Relaxed structures from a DFT study of F on C's site at the Si core of the basal 30° Shockley partial in SiC (P63mc)

They can include metastable forms and reference structures, such as a clean host or a free molecule. Learned potentials proposed many of the starting structures, and made any amorphous part.

The defect in the perfect supercell (C447FSi448, charge -1), relaxed in r2SCAN:
896
Lattice="18.6574 -20.1532 -1.5388 18.6574 20.1532 1.5388 0 0 12.3107" pbc="T T T"
Si 17.773 -17.634 0.008
C 17.775 -15.736 0.001
Si 15.995 -15.113 -0.003
Si 21.328 -15.105 0.009
C 15.994 -13.223 -0.001
C 21.325 -13.217 0.003
Si 14.216 -12.594 -0.002
Si 19.547 -12.589 0.002
Si 24.878 -12.591 0.004
C 14.215 -10.699 0
C 19.546 -10.695 0.001
C 24.877 -10.697 0.002
Si 10.659 -10.076 0.001
Si 15.991 -10.074 0
Si 21.324 -10.073 0.001
Si 26.655 -10.075 0.001
C 10.66 -8.188 0.003
C 15.992 -8.186 0.001
C 21.323 -8.184 0.001
C 26.654 -8.187 -0.002
Si 7.1 -7.554 0.004
Si 12.435 -7.556 0.002
Si 17.768 -7.555 0.001
Si 23.101 -7.555 0
Si 28.433 -7.557 -0.003
C 7.1 -5.659 0.007
C 12.436 -5.661 0.004
C 17.768 -5.661 0.001
C 23.1 -5.661 -0.002
C 28.431 -5.662 -0.006
Si 5.31 -5.037 0.018
Si 10.656 -5.038 0.006
Si 15.991 -5.038 0.002
Si 21.323 -5.038 -0.001
Si 26.656 -5.038 -0.004
Si 31.989 -5.04 -0.01
C 5.317 -3.14 0.013
C 10.658 -3.149 0.008
C 15.991 -3.15 0.003
C 21.323 -3.15 -0.001
C 26.655 -3.15 -0.005
C 31.986 -3.149 -0.01
Si 3.53 -2.496 0.034
Si 8.877 -2.52 0.012
Si 14.213 -2.519 0.005
Si 19.546 -2.519 0
Si 24.879 -2.519 -0.004
Si 30.212 -2.52 -0.008
C 8.879 -0.624 0.015
C 14.214 -0.625 0.006
C 19.547 -0.626 0.001
C 24.879 -0.625 -0.003
C 30.21 -0.624 -0.008
Si 5.274 0.004 0.048
Si 10.655 -0.002 0.01
Si 15.991 -0.002 0.003
Si 21.324 -0.002 -0.001
C 3.451 -0.595 0.094
C 15.107 -15.734 1.535
Si 18.66 -15.105 1.545
C 13.327 -13.224 1.536
C 18.657 -13.216 1.54
C 23.991 -13.217 1.546
Si 16.88 -12.59 1.538
Si 22.213 -12.588 1.543
C 11.55 -10.7 1.539
C 16.88 -10.695 1.539
C 22.212 -10.694 1.541
Si 13.325 -10.075 1.539
Si 18.657 -10.073 1.54
Si 23.99 -10.073 1.541
C 7.994 -8.189 1.541
C 13.326 -8.187 1.54
C 18.657 -8.185 1.54
C 23.989 -8.185 1.539
C 29.319 -8.189 1.536
Si 9.768 -7.556 1.542
Si 15.102 -7.555 1.54
Si 20.434 -7.554 1.539
Si 25.767 -7.556 1.537
C 9.77 -5.662 1.544
C 15.102 -5.661 1.541
C 20.434 -5.66 1.538
C 25.766 -5.661 1.535
C 31.097 -5.663 1.531
Si 7.988 -5.039 1.546
Si 13.324 -5.038 1.542
Si 18.657 -5.038 1.539
Si 23.99 -5.038 1.536
Si 29.323 -5.039 1.532
C 7.991 -3.148 1.55
C 13.325 -3.15 1.544
C 18.657 -3.15 1.539
C 23.989 -3.15 1.536
C 29.321 -3.15 1.531
Si 11.546 -2.52 1.546
Si 16.88 -2.519 1.541
Si 22.212 -2.519 1.537
Si 27.546 -2.52 1.533
Si 32.887 -2.519 1.527
C 11.548 -0.625 1.547
C 16.88 -0.626 1.542
C 22.212 -0.626 1.537
C 27.545 -0.625 1.533
C 32.892 -0.621 1.527
Si 13.324 -0.002 1.545
Si 18.657 -0.002 1.54
Si 23.99 -0.002 1.535
Si 29.324 -0.001 1.531
Si 34.678 0.008 1.517
C 13.325 1.886 1.544
C 18.657 1.885 1.539
C 23.99 1.886 1.536
C 29.322 1.888 1.531
C 34.656 1.897 1.527
Si 9.77 2.519 1.547
Si 15.102 2.517 1.541
Si 20.435 2.516 1.538
Si 25.767 2.518 1.534
Si 31.1 2.519 1.53
C 9.773 4.414 1.544
C 15.103 4.41 1.54
C 20.435 4.408 1.538
C 25.767 4.412 1.535
C 31.098 4.415 1.533
Si 7.996 5.039 1.546
Si 13.326 5.035 1.541
Si 18.657 5.033 1.539
Si 23.989 5.035 1.536
Si 29.32 5.038 1.534
C 7.996 6.929 1.543
C 13.325 6.922 1.54
C 18.657 6.918 1.538
C 23.99 6.921 1.538
C 29.32 6.926 1.537
Si 11.55 7.557 1.541
Si 16.88 7.552 1.538
Si 22.212 7.552 1.538
Si 27.542 7.557 1.537
C 16.879 9.442 1.537
C 22.212 9.442 1.538
C 11.549 9.451 1.538
C 27.542 9.452 1.54
Si 13.327 10.074 1.537
Si 18.658 10.069 1.537
Si 23.986 10.074 1.54
C 18.657 11.949 1.535
C 13.326 11.961 1.535
C 23.987 11.959 1.541
Si 15.107 12.591 1.535
Si 20.44 12.577 1.532
C 20.452 14.444 1.511
C 15.101 14.487 1.53
C 18.61 16.976 1.46
Si 16.87 17.625 1.501
C 18.675 -18.207 1.554
Si 20.446 -17.587 1.561
C 20.442 -15.704 1.556
Si 6.205 -2.52 1.555
C 6.209 -0.621 1.562
Si 7.987 -0.001 1.552
C 2.678 1.949 1.569
C 7.994 1.89 1.551
Si 4.45 2.538 1.557
C 4.451 4.433 1.55
Si 18.681 15.092 1.579
Si 2.611 0.075 1.755
F 19.147 19.301 2.481
C 35.661 -0.595 3.016
Si 17.773 -17.615 3.081
C 17.769 -15.72 3.085
Si 15.993 -15.107 3.076
Si 21.329 -15.099 3.092
C 15.991 -13.219 3.076
C 21.326 -13.213 3.086
Si 14.215 -12.592 3.076
Si 19.547 -12.588 3.08
Si 24.878 -12.59 3.084
C 14.214 -10.697 3.078
C 19.546 -10.694 3.079
C 24.877 -10.696 3.081
Si 10.66 -10.076 3.078
Si 15.991 -10.073 3.078
Si 21.324 -10.072 3.08
Si 26.655 -10.075 3.079
C 10.66 -8.188 3.08
C 15.991 -8.185 3.079
C 21.323 -8.184 3.079
C 26.654 -8.187 3.076
Si 7.103 -7.557 3.081
Si 12.435 -7.556 3.08
Si 17.768 -7.555 3.079
Si 23.101 -7.555 3.077
Si 28.433 -7.557 3.074
C 7.106 -5.665 3.085
C 12.437 -5.662 3.081
C 17.768 -5.661 3.079
C 23.1 -5.661 3.076
C 28.431 -5.662 3.071
Si 5.319 -5.045 3.079
Si 10.657 -5.039 3.083
Si 15.991 -5.038 3.08
Si 21.323 -5.037 3.077
Si 26.656 -5.038 3.073
Si 31.991 -5.039 3.07
C 5.339 -3.154 3.099
C 10.66 -3.15 3.085
C 15.991 -3.15 3.08
C 21.323 -3.15 3.076
C 26.655 -3.15 3.072
C 31.989 -3.149 3.064
Si 3.565 -2.514 3.1
Si 8.88 -2.52 3.088
Si 14.213 -2.519 3.082
Si 19.546 -2.519 3.078
Si 24.879 -2.519 3.074
Si 30.216 -2.52 3.067
C 8.883 -0.623 3.09
C 14.214 -0.625 3.083
C 19.546 -0.626 3.078
C 24.878 -0.625 3.074
C 30.217 -0.623 3.067
Si 5.352 0.004 3.114
Si 10.658 -0.001 3.086
Si 15.991 -0.002 3.081
Si 21.323 -0.002 3.077
Si 26.657 -0.001 3.071
Si 32 -0.001 3.062
Si 0.212 0.073 3.119
C 5.337 1.898 3.096
C 10.661 1.888 3.085
C 15.991 1.885 3.08
C 21.323 1.885 3.076
C 26.655 1.887 3.072
C 31.99 1.891 3.067
Si 7.11 2.524 3.092
Si 12.437 2.518 3.083
Si 17.768 2.516 3.079
Si 23.101 2.517 3.075
Si 28.433 2.519 3.07
Si 33.768 2.523 3.068
C 7.111 4.42 3.087
C 12.438 4.412 3.081
C 17.768 4.409 3.078
C 23.101 4.41 3.075
C 28.432 4.414 3.072
Si 5.336 5.048 3.088
Si 10.661 5.038 3.082
Si 15.991 5.034 3.079
Si 21.323 5.034 3.076
Si 26.655 5.037 3.074
Si 31.986 5.04 3.072
C 10.661 6.926 3.08
C 15.991 6.92 3.078
C 21.323 6.919 3.077
C 26.654 6.925 3.076
Si 8.885 7.559 3.081
Si 14.214 7.552 3.078
Si 19.546 7.552 3.077
Si 24.876 7.556 3.077
Si 30.207 7.559 3.076
C 14.211 9.443 3.076
C 19.546 9.441 3.077
C 24.877 9.448 3.078
C 8.884 9.454 3.079
Si 10.663 10.076 3.077
Si 15.989 10.065 3.076
Si 21.323 10.07 3.078
Si 26.651 10.077 3.078
C 15.984 11.942 3.073
C 21.324 11.949 3.079
Si 12.441 12.596 3.073
Si 17.761 12.577 3.076
Si 23.096 12.599 3.082
C 17.733 14.445 3.075
C 23.089 14.48 3.086
Si 15.997 15.106 3.07
Si 21.252 15.113 3.087
Si 19.539 16.939 3.064
C 16.005 17.009 3.064
C 21.387 17.012 3.103
C 3.606 -0.621 3.168
C 18.66 -18.255 4.618
Si 20.438 -17.626 4.63
C 15.104 -15.735 4.61
C 20.435 -15.728 4.626
Si 18.659 -15.104 4.621
C 13.327 -13.224 4.614
C 18.659 -13.216 4.619
C 23.99 -13.221 4.623
Si 16.881 -12.589 4.616
Si 22.214 -12.587 4.623
C 11.55 -10.7 4.617
C 16.88 -10.695 4.617
C 22.213 -10.694 4.62
Si 13.325 -10.075 4.617
Si 18.658 -10.073 4.618
Si 23.99 -10.073 4.619
C 7.996 -8.19 4.62
C 13.326 -8.187 4.618
C 18.657 -8.184 4.618
C 23.989 -8.185 4.617
C 29.319 -8.189 4.614
Si 9.77 -7.557 4.62
Si 15.102 -7.555 4.618
Si 20.434 -7.554 4.617
Si 25.767 -7.555 4.615
C 9.773 -5.663 4.622
C 15.103 -5.661 4.619
C 20.434 -5.66 4.616
C 25.765 -5.661 4.612
C 31.095 -5.663 4.608
Si 7.993 -5.04 4.622
Si 13.324 -5.038 4.62
Si 18.657 -5.037 4.617
Si 23.99 -5.038 4.614
Si 29.322 -5.039 4.609
C 8.001 -3.151 4.63
C 13.326 -3.15 4.621
C 18.657 -3.15 4.617
C 23.989 -3.15 4.613
C 29.321 -3.15 4.606
Si 6.223 -2.523 4.633
Si 11.547 -2.52 4.624
Si 16.879 -2.519 4.619
Si 22.212 -2.519 4.615
Si 27.546 -2.52 4.609
Si 32.888 -2.52 4.599
C 6.239 -0.623 4.649
C 11.548 -0.624 4.626
C 16.88 -0.626 4.62
C 22.212 -0.626 4.615
C 27.546 -0.624 4.609
C 32.908 -0.621 4.587
Si 8.004 -0.001 4.637
Si 13.324 -0.002 4.622
Si 18.657 -0.002 4.618
Si 23.989 -0.002 4.613
Si 29.325 -0.001 4.604
Si 34.708 0.004 4.57
C 2.674 1.902 4.636
C 8 1.891 4.63
C 13.326 1.886 4.622
C 18.657 1.885 4.617
C 23.989 1.886 4.613
C 29.322 1.889 4.607
C 34.661 1.895 4.602
Si 4.449 2.528 4.634
Si 9.774 2.52 4.626
Si 15.102 2.517 4.619
Si 20.435 2.516 4.616
Si 25.767 2.518 4.611
Si 31.099 2.52 4.604
C 4.447 4.425 4.627
C 9.774 4.415 4.623
C 15.103 4.41 4.618
C 20.435 4.409 4.616
C 25.766 4.412 4.613
C 31.097 4.416 4.61
Si 7.998 5.041 4.625
Si 13.326 5.035 4.62
Si 18.657 5.034 4.616
Si 23.989 5.035 4.614
Si 29.32 5.038 4.611
C 7.997 6.93 4.622
C 13.326 6.922 4.619
C 18.657 6.918 4.616
C 23.99 6.921 4.616
C 29.319 6.927 4.614
Si 11.55 7.557 4.619
Si 16.881 7.552 4.617
Si 22.212 7.552 4.616
Si 27.542 7.558 4.615
C 16.88 9.442 4.615
C 22.213 9.442 4.617
C 11.549 9.451 4.617
C 27.542 9.452 4.617
Si 13.328 10.074 4.615
Si 18.658 10.069 4.616
Si 23.986 10.074 4.618
C 18.658 11.948 4.616
C 13.326 11.962 4.612
C 23.988 11.958 4.621
Si 15.108 12.593 4.61
Si 20.44 12.578 4.627
C 15.102 14.488 4.609
Si 18.697 15.111 4.559
Si 16.915 17.657 4.601
C 0.936 -0.624 4.682
Si 2.7 0.002 4.679
C 20.456 14.445 4.657
C 18.64 17.011 4.677
Si 17.766 -17.624 6.147
Si 15.991 -15.109 6.15
C 28.43 -5.662 6.148
Si 31.991 -5.039 6.143
C 26.654 -3.15 6.148
C 31.986 -3.148 6.138
Si 30.213 -2.52 6.142
C 30.217 -0.624 6.138
C 35.55 -0.622 6.132
Si 26.655 -0.001 6.147
Si 32.001 -0.002 6.128
C 26.655 1.887 6.149
C 31.988 1.889 6.14
Si 28.432 2.519 6.146
Si 33.765 2.52 6.139
C 28.431 4.414 6.149
Si 31.985 5.04 6.149
C 15.992 11.957 6.15
C 17.776 14.477 6.143
Si 16.012 15.114 6.138
C 16 17.012 6.133
C 17.767 -15.729 6.156
Si 21.324 -15.109 6.164
C 15.992 -13.221 6.153
C 21.324 -13.22 6.161
Si 14.214 -12.592 6.153
Si 19.547 -12.589 6.158
Si 24.878 -12.592 6.161
C 14.215 -10.698 6.155
C 19.547 -10.695 6.157
C 24.877 -10.697 6.158
Si 10.66 -10.076 6.156
Si 15.991 -10.074 6.156
Si 21.324 -10.072 6.158
Si 26.655 -10.075 6.157
C 10.661 -8.188 6.158
C 15.991 -8.185 6.157
C 21.323 -8.184 6.156
C 26.654 -8.187 6.154
Si 7.106 -7.558 6.159
Si 12.436 -7.556 6.158
Si 17.768 -7.555 6.157
Si 23.101 -7.555 6.155
Si 28.432 -7.557 6.152
C 7.11 -5.665 6.164
C 12.438 -5.662 6.159
C 17.768 -5.661 6.156
C 23.1 -5.66 6.153
Si 5.331 -5.041 6.163
Si 10.659 -5.039 6.161
Si 15.991 -5.038 6.157
Si 21.323 -5.037 6.155
Si 26.655 -5.038 6.15
C 5.335 -3.151 6.171
C 10.662 -3.151 6.164
C 15.991 -3.15 6.158
C 21.323 -3.15 6.154
Si 3.557 -2.523 6.173
Si 8.884 -2.52 6.168
Si 14.213 -2.519 6.16
Si 19.546 -2.519 6.156
Si 24.878 -2.519 6.151
C 3.577 -0.623 6.207
C 8.89 -0.624 6.175
C 14.213 -0.625 6.162
C 19.546 -0.626 6.156
C 24.878 -0.625 6.15
Si 0.009 0.003 6.159
Si 5.345 0 6.185
Si 10.662 -0.001 6.168
Si 15.99 -0.002 6.159
Si 21.324 -0.002 6.154
C 5.336 1.892 6.173
C 10.662 1.888 6.165
C 15.991 1.885 6.158
C 21.324 1.885 6.154
Si 7.11 2.521 6.168
Si 12.438 2.518 6.161
Si 17.768 2.516 6.156
Si 23.101 2.517 6.152
C 7.11 4.418 6.164
C 12.438 4.412 6.159
C 17.768 4.409 6.156
C 23.101 4.41 6.153
Si 5.333 5.043 6.165
Si 10.662 5.038 6.161
Si 15.992 5.035 6.157
Si 21.323 5.034 6.154
Si 26.654 5.037 6.151
C 10.662 6.926 6.159
C 15.991 6.921 6.156
C 21.324 6.919 6.155
C 26.655 6.924 6.154
Si 8.886 7.559 6.16
Si 14.215 7.555 6.156
Si 19.546 7.552 6.155
Si 24.877 7.555 6.155
Si 30.207 7.559 6.153
C 14.215 9.448 6.154
C 19.547 9.441 6.155
C 24.877 9.448 6.157
C 8.885 9.454 6.157
Si 10.663 10.077 6.155
Si 15.994 10.073 6.152
Si 21.325 10.064 6.159
Si 26.652 10.076 6.156
C 21.328 11.941 6.164
Si 12.441 12.596 6.15
Si 17.772 12.597 6.152
Si 23.098 12.59 6.159
C 23.105 14.484 6.167
Si 21.326 15.101 6.165
C 21.329 16.998 6.17
Si 19.553 17.636 6.166
C 18.651 -18.257 7.684
Si 20.431 -17.629 7.702
C 15.102 -15.733 7.687
C 20.433 -15.733 7.701
Si 18.658 -15.11 7.694
C 13.326 -13.224 7.691
C 18.657 -13.221 7.696
C 23.989 -13.223 7.7
Si 16.88 -12.591 7.693
Si 22.212 -12.592 7.699
C 11.55 -10.7 7.695
C 16.881 -10.697 7.694
C 22.212 -10.697 7.697
Si 13.325 -10.075 7.694
Si 18.657 -10.073 7.696
Si 23.989 -10.074 7.696
C 7.997 -8.19 7.698
C 13.326 -8.187 7.696
C 18.657 -8.185 7.695
C 23.988 -8.185 7.694
C 29.319 -8.188 7.691
Si 9.771 -7.557 7.698
Si 15.102 -7.556 7.696
Si 20.434 -7.554 7.695
Si 25.767 -7.556 7.692
C 9.773 -5.663 7.7
C 15.103 -5.661 7.697
C 20.434 -5.66 7.694
C 25.765 -5.661 7.69
C 31.096 -5.663 7.683
Si 7.994 -5.039 7.702
Si 13.324 -5.038 7.698
Si 18.657 -5.038 7.695
Si 23.99 -5.038 7.692
Si 29.322 -5.039 7.685
C 29.318 -3.15 7.681
C 7.996 -3.15 7.706
C 13.326 -3.15 7.7
C 18.657 -3.15 7.695
C 23.989 -3.15 7.691
Si 6.216 -2.52 7.712
Si 11.547 -2.52 7.703
Si 16.88 -2.519 7.697
Si 22.212 -2.519 7.693
Si 27.544 -2.52 7.685
Si 32.875 -2.523 7.676
C 0.893 -0.627 7.682
C 6.224 -0.623 7.725
C 11.548 -0.625 7.707
C 16.88 -0.626 7.697
C 22.213 -0.626 7.693
C 27.543 -0.625 7.683
C 32.87 -0.624 7.672
Si 2.668 -0.002 7.725
Si 7.996 -0.001 7.714
Si 13.324 -0.002 7.702
Si 18.657 -0.002 7.695
Si 23.99 -0.002 7.69
Si 29.32 -0.001 7.677
Si 34.646 -0.001 7.661
C 2.665 1.892 7.71
C 7.996 1.89 7.708
C 13.326 1.886 7.7
C 18.657 1.885 7.695
C 23.99 1.886 7.691
C 29.32 1.888 7.683
C 34.648 1.893 7.679
Si 4.443 2.521 7.709
Si 9.772 2.519 7.704
Si 15.102 2.517 7.697
Si 20.435 2.516 7.693
Si 25.767 2.517 7.689
Si 31.097 2.519 7.679
C 4.443 4.419 7.704
C 9.773 4.414 7.7
C 15.103 4.41 7.696
C 20.434 4.408 7.693
C 25.767 4.411 7.69
C 31.096 4.415 7.686
Si 7.996 5.039 7.702
Si 13.326 5.036 7.697
Si 18.657 5.034 7.694
Si 23.99 5.035 7.692
Si 29.319 5.038 7.689
C 7.997 6.928 7.699
C 13.326 6.924 7.696
C 18.657 6.919 7.694
C 23.99 6.921 7.694
C 29.319 6.927 7.692
Si 11.551 7.557 7.697
Si 16.881 7.554 7.694
Si 22.212 7.551 7.695
Si 27.542 7.557 7.693
C 16.881 9.446 7.692
C 22.215 9.44 7.697
C 11.55 9.452 7.694
C 27.542 9.451 7.695
Si 13.329 10.076 7.692
Si 18.66 10.072 7.692
Si 23.988 10.073 7.696
C 13.328 11.963 7.689
C 18.659 11.955 7.692
C 23.99 11.96 7.699
Si 15.109 12.596 7.686
Si 20.436 12.589 7.695
C 15.107 14.491 7.68
C 20.437 14.483 7.703
Si 18.657 15.104 7.68
C 18.662 16.995 7.694
Si 16.89 17.63 7.674
Si 17.758 -17.624 9.216
C 17.769 -15.734 9.235
Si 15.99 -15.112 9.229
Si 21.322 -15.113 9.242
C 15.992 -13.223 9.231
C 21.323 -13.222 9.238
Si 14.215 -12.593 9.231
Si 19.547 -12.591 9.235
Si 24.878 -12.592 9.237
C 14.215 -10.699 9.233
C 19.546 -10.696 9.234
C 24.878 -10.697 9.235
Si 10.66 -10.076 9.234
Si 15.991 -10.074 9.233
Si 21.323 -10.073 9.235
Si 26.655 -10.075 9.234
C 10.661 -8.188 9.236
C 15.991 -8.186 9.234
C 21.323 -8.185 9.234
C 26.654 -8.187 9.231
Si 7.105 -7.557 9.237
Si 12.436 -7.556 9.236
Si 17.768 -7.555 9.234
Si 23.101 -7.555 9.233
Si 28.433 -7.556 9.229
C 7.107 -5.663 9.239
C 12.437 -5.662 9.237
C 17.768 -5.661 9.234
C 23.1 -5.661 9.231
C 28.431 -5.662 9.226
Si 5.327 -5.039 9.243
Si 10.658 -5.038 9.239
Si 15.991 -5.038 9.235
Si 21.323 -5.037 9.232
Si 26.656 -5.038 9.228
Si 31.987 -5.042 9.222
C 15.991 -3.15 9.236
C 31.978 -3.153 9.214
C 5.326 -3.149 9.248
C 10.659 -3.149 9.242
C 21.323 -3.15 9.232
C 26.655 -3.149 9.226
Si 8.878 -2.519 9.247
Si 14.213 -2.519 9.238
Si 19.546 -2.519 9.233
Si 24.879 -2.519 9.229
Si 30.206 -2.521 9.219
C 14.215 -0.625 9.24
C 19.547 -0.626 9.234
C 24.879 -0.625 9.229
C 30.197 -0.625 9.215
C 35.523 -0.623 9.199
Si 10.655 -0.002 9.247
Si 15.991 -0.002 9.237
Si 21.324 -0.002 9.232
Si 26.657 -0.002 9.226
Si 31.969 -0.002 9.205
Si 37.302 0.002 9.175
C 5.327 1.891 9.25
C 10.659 1.887 9.242
C 15.992 1.885 9.236
C 21.324 1.885 9.232
C 26.656 1.886 9.227
C 31.98 1.89 9.218
Si 7.104 2.519 9.246
Si 12.436 2.518 9.239
Si 17.768 2.516 9.234
Si 23.101 2.517 9.23
Si 28.433 2.518 9.225
Si 33.755 2.526 9.214
C 7.107 4.416 9.241
C 12.437 4.412 9.237
C 17.768 4.409 9.233
C 23.101 4.409 9.231
C 28.432 4.413 9.228
Si 5.33 5.04 9.242
Si 10.661 5.037 9.238
Si 15.992 5.035 9.234
Si 21.323 5.033 9.232
Si 26.655 5.036 9.229
Si 31.983 5.04 9.226
C 10.661 6.926 9.236
C 15.992 6.922 9.233
C 21.323 6.918 9.232
C 26.655 6.924 9.232
Si 8.886 7.559 9.237
Si 14.216 7.556 9.234
Si 19.547 7.552 9.232
Si 24.877 7.555 9.232
Si 30.206 7.559 9.231
C 14.215 9.449 9.232
C 19.548 9.443 9.232
C 24.879 9.448 9.234
C 8.885 9.453 9.234
Si 10.663 10.077 9.233
Si 15.994 10.074 9.23
Si 21.324 10.071 9.233
Si 26.653 10.076 9.235
C 15.992 11.959 9.227
C 21.325 11.957 9.235
Si 12.441 12.596 9.227
Si 17.772 12.592 9.229
Si 23.098 12.594 9.237
C 17.769 14.483 9.226
C 23.1 14.489 9.241
Si 15.996 15.109 9.221
Si 21.317 15.111 9.24
C 15.99 17.001 9.213
C 21.324 17.003 9.247
Si 19.543 17.622 9.228
Si 3.546 -2.52 9.254
C 3.546 -0.621 9.274
C 8.877 -0.623 9.255
Si 5.322 -0.001 9.261
C 0.867 -0.619 10.689
C 32.838 -0.628 10.739
Si 34.592 0.002 10.713
C 18.653 -18.287 10.769
Si 20.441 -17.635 10.788
C 15.105 -15.735 10.767
C 20.431 -15.737 10.783
Si 18.659 -15.11 10.776
C 13.327 -13.225 10.769
C 18.658 -13.221 10.773
C 23.99 -13.219 10.776
Si 16.881 -12.592 10.771
Si 22.213 -12.59 10.775
C 11.55 -10.7 10.772
C 16.881 -10.697 10.772
C 22.212 -10.695 10.773
Si 13.325 -10.075 10.772
Si 18.657 -10.073 10.773
Si 23.99 -10.074 10.773
C 7.995 -8.188 10.776
C 13.326 -8.187 10.774
C 18.657 -8.185 10.773
C 23.989 -8.185 10.771
C 29.319 -8.188 10.769
Si 9.769 -7.556 10.775
Si 15.102 -7.555 10.773
Si 20.434 -7.555 10.772
Si 25.767 -7.556 10.77
C 9.769 -5.661 10.777
C 15.102 -5.661 10.774
C 20.434 -5.661 10.771
C 25.766 -5.661 10.768
C 31.095 -5.663 10.763
Si 7.987 -5.037 10.781
Si 13.324 -5.038 10.776
Si 18.657 -5.038 10.773
Si 23.99 -5.038 10.769
Si 29.322 -5.039 10.765
C 7.99 -3.147 10.783
C 13.325 -3.15 10.777
C 18.657 -3.15 10.773
C 23.989 -3.15 10.768
C 29.32 -3.149 10.763
Si 6.205 -2.519 10.792
Si 11.546 -2.519 10.78
Si 16.88 -2.519 10.774
Si 22.213 -2.519 10.77
Si 27.545 -2.52 10.765
Si 32.865 -2.528 10.751
C 6.188 -0.62 10.811
C 11.548 -0.625 10.782
C 16.881 -0.626 10.775
C 22.213 -0.626 10.77
C 27.544 -0.625 10.766
Si 2.639 0.008 10.808
Si 7.976 -0.002 10.796
Si 13.324 -0.002 10.778
Si 18.657 -0.002 10.773
Si 23.991 -0.002 10.768
Si 29.322 -0.002 10.762
C 2.658 1.898 10.785
C 7.99 1.889 10.785
C 13.325 1.886 10.777
C 18.658 1.885 10.772
C 23.99 1.886 10.768
C 29.321 1.888 10.764
C 34.639 1.895 10.751
Si 4.437 2.523 10.787
Si 9.768 2.518 10.781
Si 15.102 2.517 10.775
Si 20.435 2.516 10.771
Si 25.768 2.517 10.767
Si 31.098 2.519 10.761
C 4.441 4.42 10.782
C 9.771 4.413 10.777
C 15.103 4.41 10.773
C 20.434 4.408 10.771
C 25.767 4.411 10.768
C 31.097 4.415 10.766
Si 7.995 5.038 10.779
Si 13.326 5.036 10.775
Si 18.657 5.034 10.772
Si 23.99 5.035 10.77
Si 29.32 5.037 10.767
C 7.996 6.928 10.776
C 13.326 6.923 10.773
C 18.657 6.919 10.771
C 23.99 6.92 10.771
C 29.32 6.926 10.77
Si 11.55 7.557 10.774
Si 16.881 7.554 10.771
Si 22.212 7.551 10.77
Si 27.542 7.557 10.771
C 16.88 9.446 10.77
C 22.215 9.44 10.769
C 11.55 9.451 10.772
C 27.542 9.451 10.773
Si 13.328 10.075 10.77
Si 18.659 10.071 10.77
Si 23.988 10.074 10.773
C 13.326 11.962 10.767
C 18.659 11.953 10.768
C 23.989 11.961 10.775
Si 15.107 12.592 10.766
Si 20.435 12.589 10.774
C 15.102 14.485 10.76
C 20.433 14.485 10.774
Si 18.651 15.101 10.775
C 18.649 16.993 10.755
Si 16.876 17.625 10.754
Si 37.157 0.028 12.055
C 35.455 -0.618 12.231
Si 26.657 -0.002 12.305
Si 31.989 -0.003 12.299
C 5.321 1.895 12.329
C 10.659 1.887 12.319
C 15.991 1.885 12.313
C 21.324 1.885 12.309
C 26.656 1.887 12.305
C 31.987 1.889 12.3
Si 7.101 2.518 12.323
Si 12.436 2.517 12.316
Si 17.768 2.516 12.311
Si 23.101 2.517 12.308
Si 28.433 2.518 12.304
Si 33.762 2.522 12.3
C 7.107 4.416 12.318
C 12.437 4.412 12.314
C 17.768 4.409 12.311
C 23.101 4.41 12.308
C 28.432 4.413 12.306
Si 5.333 5.045 12.319
Si 10.66 5.037 12.315
Si 15.992 5.035 12.312
Si 21.323 5.034 12.309
Si 26.655 5.037 12.307
Si 31.985 5.039 12.306
C 10.661 6.926 12.313
C 15.991 6.92 12.31
C 21.324 6.919 12.31
C 26.655 6.924 12.309
Si 8.885 7.559 12.314
Si 14.215 7.554 12.311
Si 19.546 7.551 12.31
Si 24.877 7.555 12.31
Si 30.207 7.559 12.309
C 14.214 9.447 12.309
C 19.547 9.441 12.309
C 24.877 9.448 12.311
C 8.885 9.453 12.312
Si 10.663 10.076 12.31
Si 15.992 10.071 12.309
Si 21.325 10.064 12.307
Si 26.651 10.077 12.312
C 21.327 11.941 12.305
C 15.989 11.954 12.306
Si 12.441 12.595 12.306
Si 17.769 12.59 12.306
Si 23.096 12.593 12.315
C 17.767 14.467 12.307
C 23.099 14.489 12.316
Si 16.002 15.102 12.301
Si 21.318 15.105 12.317
C 15.976 16.994 12.284
C 21.311 17.008 12.329
Si 19.524 17.624 12.292
